Relaxed structures: P63mc GaN(11-20) on Pnma NdRhO3(100)

3 cells of GaN(11-20) on 2 of NdRhO3(100), with [1-100] along [001]; the film is strained by −0.1% and −3.1% in the plane and +1.3% along its normal. The learned potential PET-MAD placed the film on the substrate, for up to three pairs of terminations. DFT then relaxed up to 6 Å on each side of the interface, with the rest of the substrate held and the rest of the film rigid, and the same atoms of each slab alone.

The interface (72 Ga, 72 N, 32 Nd, 96 O and 32 Rh atoms), relaxed in r2SCAN+rVV10:
304
Lattice="5.3421 0 0 0 15.5375 0 0 0 56" pbc="T T F"
O 4.397 0.103 7.143
O 0.737 3.733 7.113
O 4.397 7.872 7.143
O 0.737 11.502 7.113
Nd 5.318 5.808 7.802
Nd 5.318 13.577 7.802
O 2.444 1.857 7.895
O 2.444 9.626 7.895
O 3.002 5.692 8.262
Rh 2.789 7.741 8.289
O 3.002 13.461 8.262
Rh 2.789 15.51 8.289
Nd 5.215 1.9 8.37
Rh 2.333 3.689 8.363
Nd 5.215 9.669 8.37
Rh 2.333 11.458 8.363
O 0.981 7.432 9.335
O 0.981 15.201 9.335
O 0.996 4.467 9.574
O 0.996 12.236 9.574
O 3.762 3.406 9.918
O 3.762 11.175 9.918
O 3.641 0.295 10.087
O 3.641 8.064 10.087
Nd 2.575 5.853 10.748
Nd 2.575 13.621 10.748
O 0.562 1.937 10.8
O 0.562 9.706 10.8
Rh 0.026 0.008 11.131
Rh 0.026 7.777 11.131
Rh 0.01 3.849 11.178
Rh 0.01 11.618 11.178
O 4.814 5.814 11.348
O 4.814 13.582 11.348
Nd 2.803 1.961 11.572
Nd 2.803 9.73 11.572
O 1.685 4.293 12.34
O 1.685 7.36 12.34
O 1.685 12.062 12.34
O 1.685 15.129 12.34
O 4.356 0.408 12.967
O 4.356 3.476 12.967
O 4.356 8.177 12.967
O 4.356 11.245 12.967
Nd 0.135 5.827 13.663
Nd 0.135 13.595 13.663
O 2.085 1.942 13.915
O 2.085 9.711 13.915
Rh 2.671 0 14.109
Rh 2.671 3.884 14.109
Rh 2.671 7.769 14.109
Rh 2.671 11.653 14.109
O 3.257 5.827 14.303
O 3.257 13.595 14.303
Nd 5.208 1.942 14.555
Nd 5.208 9.711 14.555
O 0.986 4.293 15.251
O 0.986 7.36 15.251
O 0.986 12.062 15.251
O 0.986 15.129 15.251
O 3.657 0.408 15.879
O 3.657 3.476 15.879
O 3.657 8.177 15.879
O 3.657 11.245 15.879
Nd 2.537 5.827 16.575
Nd 2.537 13.595 16.575
O 0.586 1.942 16.826
O 0.586 9.711 16.826
Rh 0 0 17.021
Rh 0 3.884 17.021
Rh 0 7.769 17.021
Rh 0 11.653 17.021
O 4.756 5.827 17.215
O 4.756 13.595 17.215
Nd 2.806 1.942 17.467
Nd 2.806 9.711 17.467
O 1.685 4.293 18.162
O 1.685 7.36 18.162
O 1.685 12.062 18.162
O 1.685 15.129 18.162
O 4.356 0.408 18.79
O 4.356 3.476 18.79
O 4.356 8.177 18.79
O 4.356 11.245 18.79
Nd 0.135 5.827 19.486
Nd 0.135 13.595 19.486
O 2.085 1.942 19.738
O 2.085 9.711 19.738
Rh 2.671 0 19.932
Rh 2.671 3.884 19.932
Rh 2.671 7.769 19.932
Rh 2.671 11.653 19.932
O 3.257 5.827 20.126
O 3.257 13.595 20.126
Nd 5.208 1.942 20.378
Nd 5.208 9.711 20.378
O 0.986 4.293 21.074
O 0.986 7.36 21.074
O 0.986 12.062 21.074
O 0.986 15.129 21.074
O 3.657 0.408 21.702
O 3.657 3.476 21.702
O 3.657 8.177 21.702
O 3.657 11.245 21.702
Nd 2.537 5.827 22.397
Nd 2.537 13.595 22.397
O 0.586 1.942 22.649
O 0.586 9.711 22.649
Rh 0 0 22.843
Rh 0 3.884 22.843
Rh 0 7.769 22.843
Rh 0 11.653 22.843
O 4.756 5.827 23.038
O 4.756 13.595 23.038
Nd 2.806 1.942 23.289
Nd 2.806 9.711 23.289
O 1.685 4.293 23.985
O 1.685 7.36 23.985
O 1.685 12.062 23.985
O 1.685 15.129 23.985
O 4.423 3.434 24.539
O 4.327 0.306 24.624
O 4.34 8.205 24.597
O 4.31 11.308 24.645
Nd 0.064 13.56 25.339
Nd 0.186 5.837 25.38
O 2.216 1.939 25.565
Rh 2.804 3.895 25.645
O 2.049 9.733 25.569
Rh 2.663 7.804 25.748
O 3.258 5.861 25.838
Rh 2.6 11.668 25.841
Rh 2.659 15.493 25.804
Nd 5.315 1.868 26.045
Nd 5.132 9.758 26.246
O 3.193 13.579 26.194
O 0.923 7.606 26.804
O 1.284 4.271 26.868
O 0.85 12.037 26.966
O 0.944 15.081 26.967
O 3.955 3.48 27.246
O 3.726 0.505 27.457
O 3.638 8.08 27.566
O 3.533 11.187 27.626
O 5.082 5.787 28.094
Nd 2.807 5.696 28.161
O 0.615 2 28.304
O 0.414 9.697 28.531
Nd 2.358 13.608 28.481
Rh 0.128 3.939 28.551
Rh 0.049 7.59 28.648
Rh 0.019 0.162 28.69
Rh 5.236 11.652 28.799
Nd 2.858 2.096 28.863
Nd 2.612 9.539 29.106
O 4.639 13.714 29.151
O 1.865 0.179 29.544
O 1.761 7.08 29.623
O 1.72 11.724 29.688
O 3.871 4.017 29.758
N 1.225 4.01 30.796
N 4.705 1.252 30.873
Ga 1.14 5.939 31.025
N 4.719 6.695 30.97
N 4.59 11.553 30.952
Ga 4.85 3.201 31.132
Ga 4.749 13.477 31.106
Ga 1.089 0.369 31.243
N 1.358 9.292 31.263
N 1.144 14.05 31.318
Ga 5.06 8.468 31.363
Ga 1.103 11.161 31.355
Ga 2.089 3.3 32.516
Ga 3.851 0.65 32.56
N 2.045 1.35 32.608
N 3.907 3.931 32.647
Ga 3.865 5.891 32.553
N 2.055 6.508 32.651
Ga 2.158 8.451 32.749
Ga 3.849 11.023 32.684
N 3.863 14.259 32.669
N 3.947 9.105 32.757
Ga 2.077 13.602 32.826
N 2.096 11.693 32.867
N 4.712 1.327 34.215
N 1.237 3.9 34.2
N 4.73 6.484 34.24
Ga 1.203 0.716 34.282
Ga 4.747 3.271 34.263
Ga 1.21 5.842 34.259
N 4.753 11.693 34.283
Ga 4.766 13.65 34.285
Ga 4.794 8.419 34.358
N 1.252 9.067 34.358
Ga 1.203 11.005 34.388
N 1.215 14.323 34.388
Ga 3.882 0.688 35.873
N 2.066 1.347 35.893
Ga 2.082 3.282 35.868
N 3.907 3.908 35.886
Ga 3.89 5.846 35.88
N 2.07 6.477 35.887
Ga 2.104 8.418 35.937
N 3.902 9.095 35.917
Ga 3.884 11.046 35.898
N 2.083 11.694 35.944
Ga 2.094 13.637 35.931
N 3.9 14.283 35.902
Ga 1.213 0.678 37.51
N 4.742 1.323 37.51
Ga 4.756 3.268 37.509
N 1.228 3.913 37.509
Ga 1.213 5.857 37.51
N 4.742 6.502 37.51
Ga 4.756 8.447 37.509
N 1.228 9.092 37.509
Ga 1.213 11.037 37.51
N 4.742 11.681 37.51
Ga 4.756 13.626 37.509
N 1.228 14.272 37.509
Ga 3.884 0.678 39.122
N 2.071 1.323 39.122
Ga 2.085 3.268 39.121
N 3.899 3.913 39.121
Ga 3.884 5.857 39.122
N 2.071 6.502 39.122
Ga 2.085 8.447 39.121
N 3.899 9.092 39.121
Ga 3.884 11.037 39.122
N 2.071 11.681 39.122
Ga 2.085 13.626 39.121
N 3.899 14.272 39.121
Ga 1.213 0.678 40.735
N 4.742 1.323 40.735
Ga 4.756 3.268 40.734
N 1.228 3.913 40.734
Ga 1.213 5.857 40.735
N 4.742 6.502 40.735
Ga 4.756 8.447 40.734
N 1.228 9.092 40.734
Ga 1.213 11.037 40.735
N 4.742 11.681 40.735
Ga 4.756 13.626 40.734
N 1.228 14.272 40.734
Ga 3.884 0.678 42.347
N 2.071 1.323 42.347
Ga 2.085 3.268 42.346
N 3.899 3.913 42.346
Ga 3.884 5.857 42.347
N 2.071 6.502 42.347
Ga 2.085 8.447 42.346
N 3.899 9.092 42.346
Ga 3.884 11.037 42.347
N 2.071 11.681 42.347
Ga 2.085 13.626 42.346
N 3.899 14.272 42.346
Ga 1.213 0.678 43.959
N 4.742 1.323 43.959
Ga 4.756 3.268 43.959
N 1.228 3.913 43.958
Ga 1.213 5.857 43.959
N 4.742 6.502 43.959
Ga 4.756 8.447 43.959
N 1.228 9.092 43.958
Ga 1.213 11.037 43.959
N 4.742 11.681 43.959
Ga 4.756 13.626 43.959
N 1.228 14.272 43.958
Ga 3.876 0.67 45.548
Ga 2.094 3.26 45.547
Ga 3.876 5.849 45.548
Ga 2.094 8.44 45.547
Ga 3.876 11.028 45.548
Ga 2.094 13.619 45.547
N 2.062 1.316 45.574
N 3.908 3.905 45.574
N 2.062 6.495 45.574
N 3.908 9.084 45.574
N 2.062 11.675 45.574
N 3.908 14.264 45.574
Ga 1.195 0.675 47.215
N 4.739 1.323 47.178
Ga 4.775 3.265 47.217
N 1.231 3.913 47.178
Ga 1.195 5.854 47.215
N 4.739 6.502 47.178
Ga 4.775 8.444 47.217
N 1.231 9.092 47.178
Ga 1.195 11.034 47.215
N 4.739 11.681 47.178
Ga 4.775 13.623 47.217
N 1.231 14.271 47.178
Ga 3.705 0.541 48.581
Ga 2.266 3.13 48.581
Ga 3.705 5.721 48.581
Ga 2.266 8.309 48.581
Ga 3.705 10.9 48.581
Ga 2.266 13.488 48.581
N 2.044 1.324 48.809
N 3.927 3.915 48.812
N 2.044 6.504 48.809
N 3.927 9.095 48.812
N 2.044 11.683 48.809
N 3.927 14.274 48.812

The strained slab of P63mc GaN(11-20) alone (72 Ga and 72 N atoms), relaxed in r2SCAN+rVV10:
144
Lattice="5.3421 0 0 0 15.5375 0 0 0 32" pbc="T T F"
N 4.718 1.333 7.122
N 1.249 3.922 7.121
N 4.718 6.512 7.122
N 1.249 9.101 7.121
N 4.718 11.691 7.122
N 1.249 14.28 7.121
Ga 1.039 0.55 7.336
Ga 4.928 3.14 7.336
Ga 1.039 5.73 7.336
Ga 4.928 8.319 7.336
Ga 1.039 10.909 7.336
Ga 4.928 13.498 7.336
Ga 3.867 0.682 8.711
Ga 2.099 3.271 8.711
Ga 3.867 5.861 8.711
Ga 2.099 8.451 8.711
Ga 3.867 11.04 8.711
Ga 2.099 13.63 8.711
N 2.07 1.331 8.751
N 3.897 3.921 8.751
N 2.069 6.51 8.751
N 3.897 9.1 8.751
N 2.069 11.689 8.751
N 3.897 14.279 8.751
Ga 1.204 0.676 10.377
N 4.732 1.322 10.359
Ga 4.762 3.265 10.377
N 1.234 3.912 10.358
Ga 1.204 5.855 10.377
N 4.732 6.501 10.359
Ga 4.762 8.444 10.377
N 1.234 9.091 10.358
Ga 1.204 11.034 10.377
N 4.732 11.68 10.359
Ga 4.762 13.623 10.377
N 1.234 14.27 10.358
Ga 3.881 0.68 11.968
N 2.07 1.328 11.973
Ga 2.084 3.27 11.968
N 3.896 3.917 11.972
Ga 3.881 5.86 11.968
N 2.07 6.507 11.973
Ga 2.084 8.449 11.968
N 3.896 9.097 11.972
Ga 3.881 11.039 11.968
N 2.07 11.686 11.973
Ga 2.084 13.629 11.968
N 3.896 14.276 11.972
Ga 1.211 0.681 13.579
N 4.74 1.326 13.579
Ga 4.754 3.27 13.578
N 1.226 3.916 13.578
Ga 1.211 5.86 13.579
N 4.74 6.505 13.579
Ga 4.754 8.45 13.578
N 1.226 9.095 13.578
Ga 1.211 11.04 13.579
N 4.74 11.684 13.579
Ga 4.754 13.629 13.578
N 1.226 14.275 13.578
Ga 3.882 0.681 15.191
N 2.069 1.326 15.191
Ga 2.083 3.27 15.19
N 3.897 3.916 15.19
Ga 3.882 5.86 15.191
N 2.069 6.505 15.191
Ga 2.083 8.45 15.19
N 3.897 9.095 15.19
Ga 3.882 11.04 15.191
N 2.069 11.684 15.191
Ga 2.083 13.629 15.19
N 3.897 14.275 15.19
Ga 1.211 0.681 16.804
N 4.74 1.326 16.804
Ga 4.754 3.27 16.803
N 1.226 3.916 16.803
Ga 1.211 5.86 16.804
N 4.74 6.505 16.804
Ga 4.754 8.45 16.803
N 1.226 9.095 16.803
Ga 1.211 11.04 16.804
N 4.74 11.684 16.804
Ga 4.754 13.629 16.803
N 1.226 14.275 16.803
Ga 3.882 0.681 18.416
N 2.069 1.326 18.416
Ga 2.083 3.27 18.415
N 3.897 3.916 18.415
Ga 3.882 5.86 18.416
N 2.069 6.505 18.416
Ga 2.083 8.45 18.415
N 3.897 9.095 18.415
Ga 3.882 11.04 18.416
N 2.069 11.684 18.416
Ga 2.083 13.629 18.415
N 3.897 14.275 18.415
Ga 1.211 0.681 20.029
N 4.74 1.326 20.028
Ga 4.754 3.27 20.028
N 1.226 3.916 20.027
Ga 1.211 5.86 20.029
N 4.74 6.505 20.028
Ga 4.754 8.45 20.028
N 1.226 9.095 20.027
Ga 1.211 11.04 20.029
N 4.74 11.684 20.028
Ga 4.754 13.629 20.028
N 1.226 14.275 20.027
Ga 3.875 0.673 21.617
N 2.06 1.319 21.642
Ga 2.092 3.263 21.616
N 3.906 3.908 21.643
Ga 3.875 5.852 21.617
N 2.06 6.498 21.642
Ga 2.092 8.443 21.616
N 3.906 9.087 21.643
Ga 3.875 11.031 21.617
N 2.06 11.678 21.642
Ga 2.092 13.622 21.616
N 3.906 14.266 21.643
N 4.738 1.326 23.247
N 1.229 3.916 23.247
N 4.738 6.505 23.247
N 1.229 9.095 23.247
N 4.738 11.684 23.247
N 1.229 14.274 23.247
Ga 1.193 0.678 23.284
Ga 4.773 3.268 23.286
Ga 1.193 5.857 23.284
Ga 4.773 8.447 23.286
Ga 1.193 11.036 23.284
Ga 4.773 13.626 23.286
Ga 3.703 0.544 24.649
Ga 2.264 3.133 24.65
Ga 3.703 5.723 24.649
Ga 2.264 8.312 24.65
Ga 3.703 10.903 24.649
Ga 2.264 13.491 24.65
N 2.042 1.327 24.878
N 3.925 3.918 24.881
N 2.042 6.506 24.878
N 3.925 9.098 24.881
N 2.042 11.686 24.878
N 3.925 14.277 24.881

The interface (72 Ga, 72 N, 32 Nd, 96 O and 32 Rh atoms), relaxed in r2SCAN+rVV10:
304
Lattice="5.3421 0 0 0 15.5375 0 0 0 56" pbc="T T F"
O 4.452 0.139 7.19
O 4.451 3.74 7.193
O 4.452 7.907 7.19
O 4.451 11.509 7.193
Nd 0.065 5.823 7.772
Nd 0.065 13.592 7.772
O 2.324 1.937 8.014
O 2.324 9.705 8.014
Rh 2.846 0.076 8.308
Rh 2.843 3.796 8.308
O 3.183 5.822 8.346
Rh 2.846 7.845 8.308
Rh 2.843 11.565 8.308
O 3.183 13.59 8.346
Nd 5.3 1.939 8.45
Nd 5.3 9.708 8.45
O 1.024 4.241 9.382
O 1.027 7.4 9.384
O 1.024 12.009 9.382
O 1.027 15.169 9.384
O 3.646 0.324 10.121
O 3.644 3.563 10.124
O 3.646 8.093 10.121
O 3.644 11.332 10.124
Nd 2.526 5.825 10.732
Nd 2.526 13.594 10.732
O 0.54 1.94 10.851
O 0.54 9.709 10.851
Rh 0.02 0.004 11.148
Rh 0.02 7.773 11.148
Rh 0.021 3.874 11.15
Rh 0.021 11.643 11.15
O 4.812 5.824 11.341
O 4.812 13.593 11.341
Nd 2.769 1.942 11.625
Nd 2.769 9.711 11.625
O 1.685 4.293 12.354
O 1.685 7.36 12.354
O 1.685 12.062 12.354
O 1.685 15.129 12.354
O 4.356 0.408 12.982
O 4.356 3.476 12.982
O 4.356 8.177 12.982
O 4.356 11.245 12.982
Nd 0.135 5.827 13.678
Nd 0.135 13.595 13.678
O 2.085 1.942 13.929
O 2.085 9.711 13.929
Rh 2.671 0 14.124
Rh 2.671 3.884 14.124
Rh 2.671 7.769 14.124
Rh 2.671 11.653 14.124
O 3.257 5.827 14.318
O 3.257 13.595 14.318
Nd 5.208 1.942 14.57
Nd 5.208 9.711 14.57
O 0.986 4.293 15.265
O 0.986 7.36 15.265
O 0.986 12.062 15.265
O 0.986 15.129 15.265
O 3.657 0.408 15.893
O 3.657 3.476 15.893
O 3.657 8.177 15.893
O 3.657 11.245 15.893
Nd 2.537 5.827 16.589
Nd 2.537 13.595 16.589
O 0.586 1.942 16.841
O 0.586 9.711 16.841
Rh 0 0 17.035
Rh 0 3.884 17.035
Rh 0 7.769 17.035
Rh 0 11.653 17.035
O 4.756 5.827 17.229
O 4.756 13.595 17.229
Nd 2.806 1.942 17.481
Nd 2.806 9.711 17.481
O 1.685 4.293 18.177
O 1.685 7.36 18.177
O 1.685 12.062 18.177
O 1.685 15.129 18.177
O 4.356 0.408 18.805
O 4.356 3.476 18.805
O 4.356 8.177 18.805
O 4.356 11.245 18.805
Nd 0.135 5.827 19.5
Nd 0.135 13.595 19.5
O 2.085 1.942 19.752
O 2.085 9.711 19.752
Rh 2.671 0 19.946
Rh 2.671 3.884 19.946
Rh 2.671 7.769 19.946
Rh 2.671 11.653 19.946
O 3.257 5.827 20.141
O 3.257 13.595 20.141
Nd 5.208 1.942 20.392
Nd 5.208 9.711 20.392
O 0.986 4.293 21.088
O 0.986 7.36 21.088
O 0.986 12.062 21.088
O 0.986 15.129 21.088
O 3.657 0.408 21.716
O 3.657 3.476 21.716
O 3.657 8.177 21.716
O 3.657 11.245 21.716
Nd 2.537 5.827 22.412
Nd 2.537 13.595 22.412
O 0.586 1.942 22.664
O 0.586 9.711 22.664
Rh 0 0 22.858
Rh 0 3.884 22.858
Rh 0 7.769 22.858
Rh 0 11.653 22.858
O 4.756 5.827 23.052
O 4.756 13.595 23.052
Nd 2.806 1.942 23.304
Nd 2.806 9.711 23.304
O 1.685 4.293 24
O 1.685 7.36 24
O 1.685 12.062 24
O 1.685 15.129 24
O 4.444 0.484 24.522
O 4.343 3.598 24.619
O 4.338 11.205 24.622
O 4.33 8.156 24.663
Nd 0.12 5.903 25.385
Nd 0.191 13.57 25.418
O 2.022 9.703 25.649
Rh 2.823 15.515 25.589
O 2.302 1.979 25.717
Rh 2.645 11.627 25.739
O 3.253 13.559 25.734
Rh 2.708 4.013 25.792
Rh 2.614 7.778 25.864
Nd 5.34 2.033 25.988
O 3.242 5.901 26.18
Nd 5.077 9.671 26.313
O 1.313 15.233 26.777
O 0.942 11.726 26.938
O 1.046 4.358 27.002
O 0.892 7.485 27.02
O 4.029 0.332 27.196
O 3.808 3.606 27.467
O 3.665 11.383 27.524
O 3.593 8.257 27.653
O 5.099 13.745 28.023
Nd 2.739 13.72 28.051
Nd 2.692 1.794 28.267
O 0.413 1.921 28.277
Nd 2.451 5.77 28.523
Rh 0.092 0.015 28.637
Rh 0.1 3.746 28.781
Nd 2.34 9.97 28.806
Rh 5.257 12.028 28.773
Rh 5.263 7.806 29.001
O 5.334 9.923 29.242
O 4.995 5.758 29.266
O 1.691 12.372 29.545
O 1.907 3.578 29.635
O 1.781 7.811 29.68
O 1.947 15.392 29.671
N 4.432 13.151 30.734
N 2.598 0.52 30.839
N 4.563 3.14 30.772
Ga 4.453 15.181 30.76
Ga 2.728 2.654 31.03
Ga 4.53 5.073 31.031
N 4.553 8.053 30.952
N 2.756 5.622 31.1
Ga 4.644 9.951 31.061
N 2.863 10.536 31.085
Ga 2.705 12.429 31.09
Ga 2.752 7.476 31.217
N 5.278 0.374 32.405
Ga 0.031 2.349 32.386
Ga 0.014 12.676 32.422
N 1.825 13.352 32.526
Ga 1.771 15.294 32.481
N 1.83 2.995 32.626
Ga 1.884 4.952 32.608
N 0.092 5.573 32.63
Ga 0.087 7.485 32.59
Ga 1.926 10.055 32.645
N 0.139 10.743 32.573
N 1.857 8.155 32.73
N 2.662 0.375 34.101
N 4.539 2.942 34.09
N 4.534 13.339 34.088
Ga 4.49 15.282 34.088
Ga 2.72 2.314 34.175
Ga 4.537 4.89 34.183
N 2.744 5.553 34.236
N 4.546 8.172 34.177
Ga 4.557 10.118 34.177
N 2.757 10.782 34.217
Ga 2.709 12.718 34.156
Ga 2.756 7.484 34.263
N 0.013 0.377 35.725
Ga 0.045 2.321 35.737
Ga 0.048 12.708 35.737
N 1.862 2.958 35.777
Ga 1.857 4.9 35.795
N 0.055 5.559 35.781
Ga 0.07 7.506 35.777
N 1.865 8.174 35.812
Ga 1.865 10.113 35.785
N 0.06 10.766 35.78
N 1.864 13.352 35.77
Ga 1.84 15.287 35.756
N 2.718 0.388 37.377
Ga 2.732 2.332 37.377
N 4.546 2.978 37.376
Ga 4.53 4.922 37.377
N 2.718 5.567 37.377
Ga 2.732 7.511 37.377
N 4.546 8.157 37.376
Ga 4.53 10.101 37.377
N 2.718 10.746 37.377
Ga 2.732 12.691 37.377
N 4.546 13.336 37.376
Ga 4.53 15.28 37.377
N 0.047 0.388 38.99
Ga 0.061 2.332 38.989
N 1.875 2.978 38.989
Ga 1.859 4.922 38.99
N 0.047 5.567 38.99
Ga 0.061 7.511 38.989
N 1.875 8.157 38.989
Ga 1.859 10.101 38.99
N 0.047 10.746 38.99
Ga 0.061 12.691 38.989
N 1.875 13.336 38.989
Ga 1.859 15.28 38.99
N 2.718 0.388 40.602
Ga 2.732 2.332 40.601
N 4.546 2.978 40.601
Ga 4.53 4.922 40.602
N 2.718 5.567 40.602
Ga 2.732 7.511 40.601
N 4.546 8.157 40.601
Ga 4.53 10.101 40.602
N 2.718 10.746 40.602
Ga 2.732 12.691 40.601
N 4.546 13.336 40.601
Ga 4.53 15.28 40.602
N 0.047 0.388 42.215
Ga 0.061 2.332 42.214
N 1.875 2.978 42.214
Ga 1.859 4.922 42.215
N 0.047 5.567 42.215
Ga 0.061 7.511 42.214
N 1.875 8.157 42.214
Ga 1.859 10.101 42.215
N 0.047 10.746 42.215
Ga 0.061 12.691 42.214
N 1.875 13.336 42.214
Ga 1.859 15.28 42.215
N 2.718 0.388 43.827
Ga 2.732 2.332 43.826
N 4.546 2.978 43.826
Ga 4.53 4.922 43.827
N 2.718 5.567 43.827
Ga 2.732 7.511 43.826
N 4.546 8.157 43.826
Ga 4.53 10.101 43.827
N 2.718 10.746 43.827
Ga 2.732 12.691 43.826
N 4.546 13.336 43.826
Ga 4.53 15.28 43.827
N 0.038 0.381 45.441
Ga 0.069 2.325 45.415
N 1.884 2.97 45.441
Ga 1.852 4.914 45.416
N 0.038 5.56 45.441
Ga 0.069 7.504 45.415
N 1.884 8.149 45.441
Ga 1.852 10.093 45.416
N 0.038 10.739 45.441
Ga 0.069 12.683 45.415
N 1.884 13.328 45.441
Ga 1.852 15.272 45.416
N 2.715 0.388 47.046
N 4.549 2.978 47.046
N 2.715 5.567 47.046
N 4.549 8.157 47.046
N 2.715 10.746 47.046
N 4.549 13.336 47.046
Ga 2.751 2.329 47.084
Ga 4.513 4.919 47.083
Ga 2.751 7.509 47.084
Ga 4.513 10.098 47.083
Ga 2.751 12.688 47.084
Ga 4.513 15.277 47.083
Ga 0.242 2.195 48.448
Ga 1.681 4.785 48.448
Ga 0.242 7.374 48.448
Ga 1.681 9.964 48.448
Ga 0.242 12.553 48.448
Ga 1.681 15.143 48.448
N 0.019 0.389 48.677
N 1.903 2.98 48.679
N 0.019 5.568 48.677
N 1.903 8.159 48.679
N 0.019 10.747 48.677
N 1.903 13.339 48.679
